Relaxed structures: Zn0.375Cd0.625Se/Zn0.25Cd0.625Mg0.125S on Zn0.625Cd0.375Se(001)

Each layer is strained to the substrate's lattice, and an alloy is one quasirandom cell.

Bulk Zn0.25Cd0.625Mg0.125S, strained in its (001) plane (10 Cd, 2 Mg, 16 S and 4 Zn atoms), relaxed in r2SCAN+rVV10:
32
Lattice="8.235 0 0 0 8.235 0 0 0 11.0781" pbc="T T T"
Mg 0.058 4.143 0.733
Zn 0.062 8.208 0.738
Cd 4.054 4.151 0.76
Cd 4.066 8.205 0.765
S 6.238 4.181 2.039
S 6.301 8.159 1.995
S 1.944 0 2.175
S 1.995 4.113 2.228
Zn 2.029 2.043 3.424
Cd 6.2 2.04 3.4
Zn 2.022 6.188 3.41
Mg 6.182 6.179 3.405
S 4.04 6.184 4.628
S 3.994 2.056 4.713
S 0.05 6.174 4.673
S 0.122 2.06 4.769
Cd 0.055 4.154 6.19
Cd 4.046 4.153 6.176
Cd 0.057 8.197 6.179
Cd 4.054 8.205 6.169
S 6.174 4.121 7.584
S 6.176 8.232 7.561
S 2.054 8.111 7.722
S 2.044 4.25 7.75
Cd 2.026 2.048 9.042
Cd 6.233 2.045 9.049
Zn 2.033 6.2 9.076
Cd 6.226 6.191 9.065
S 4.006 6.18 10.328
S 4.125 2.059 10.436
S 0.136 6.243 10.478
S 0.019 1.993 10.59

A superlattice of the two layers (28 Cd, 4 Mg, 24 S, 24 Se and 16 Zn atoms), relaxed in r2SCAN:
96
Lattice="8.235 0 0 0 8.235 0 0 0 34.9097" pbc="T T T"
Cd 4.069 0.033 0.747
Zn 0.033 0.052 0.749
Cd 4.065 4.086 0.695
Cd 0.033 4.106 0.77
Se 6.28 0.119 2.201
Se 1.938 0.111 2.287
Se 6.147 4.008 2.323
Se 2.074 4.013 2.409
Cd 6.217 6.22 3.745
Zn 2.025 2.024 3.826
Zn 6.208 2.026 3.769
Cd 2.017 6.219 3.819
Se 4.131 1.932 5.136
Se 8.22 2.052 5.252
Se 4.139 6.271 5.337
Se 8.212 6.162 5.452
Zn 4.129 0.033 6.709
Zn 8.226 0.033 6.713
Cd 4.123 4.044 6.735
Zn 8.225 4.06 6.732
Se 2.062 0.015 8.067
Se 6.177 0.016 8.085
Se 1.939 4.108 8.21
Se 6.295 4.109 8.226
Cd 2.022 2.01 9.787
Cd 6.223 2.012 9.796
Cd 2.021 6.23 9.789
Cd 6.225 6.231 9.799
Se 4.122 2.06 11.351
Se 4.122 6.163 11.392
Se 0.007 1.933 11.471
Se 0.009 6.311 11.519
Zn 0.006 0.037 13.012
Cd 4.136 0.018 13.002
Cd 0.006 4.098 12.961
Cd 4.138 4.085 13.026
Se 1.959 0.108 14.492
Se 6.303 0.099 14.516
Se 2.045 4.005 14.619
Se 6.219 4.016 14.642
Cd 2.002 6.216 16.032
Zn 2.022 2.016 16.052
Zn 6.265 2.019 16.067
Cd 6.273 6.216 16.089
Se 4.131 2.017 17.341
Se 0.035 1.98 17.546
Se 4.115 6.186 17.565
Se 0.047 6.221 17.778
Zn 0.034 0.038 19.114
Cd 4.082 0.057 19.104
Mg 0.036 4.045 19.106
Cd 4.076 4.035 19.053
S 6.223 4.126 20.419
S 6.29 8.222 20.392
S 1.948 0.035 20.522
S 2.014 4.074 20.558
Zn 2.031 6.18 21.735
Mg 6.19 6.178 21.728
Zn 2.031 2.046 21.817
Cd 6.193 2.049 21.868
S 0.056 6.171 23.018
S 4.046 6.184 22.977
S 3.974 2.055 23.139
S 0.139 2.059 23.187
Cd 0.053 4.174 24.582
Cd 4.041 4.176 24.566
Cd 0.058 8.174 24.573
Cd 4.05 8.181 24.563
S 6.17 4.125 25.982
S 6.172 8.229 25.969
S 2.054 8.113 26.134
S 2.043 4.256 26.151
Cd 6.215 2.05 27.464
Cd 2.035 2.057 27.461
Zn 2.032 6.199 27.487
Cd 6.208 6.187 27.481
S 3.994 6.164 28.762
S 4.119 2.085 28.895
S 0.128 6.235 28.881
S 0.012 2.005 29.009
Mg 0.041 4.156 30.235
Zn 0.055 8.2 30.22
Cd 4.036 4.17 30.338
Cd 4.051 8.199 30.269
S 6.301 8.129 31.48
S 6.254 4.229 31.591
S 1.919 8.218 31.673
S 1.938 4.142 31.784
Cd 6.226 2.025 32.845
Zn 1.974 2.028 32.917
Zn 1.975 6.216 32.992
Mg 6.223 6.22 32.984
S 3.997 2.041 34.101
S 4.039 6.196 34.163
S 0.089 1.96 34.3
S 0.048 6.305 34.362
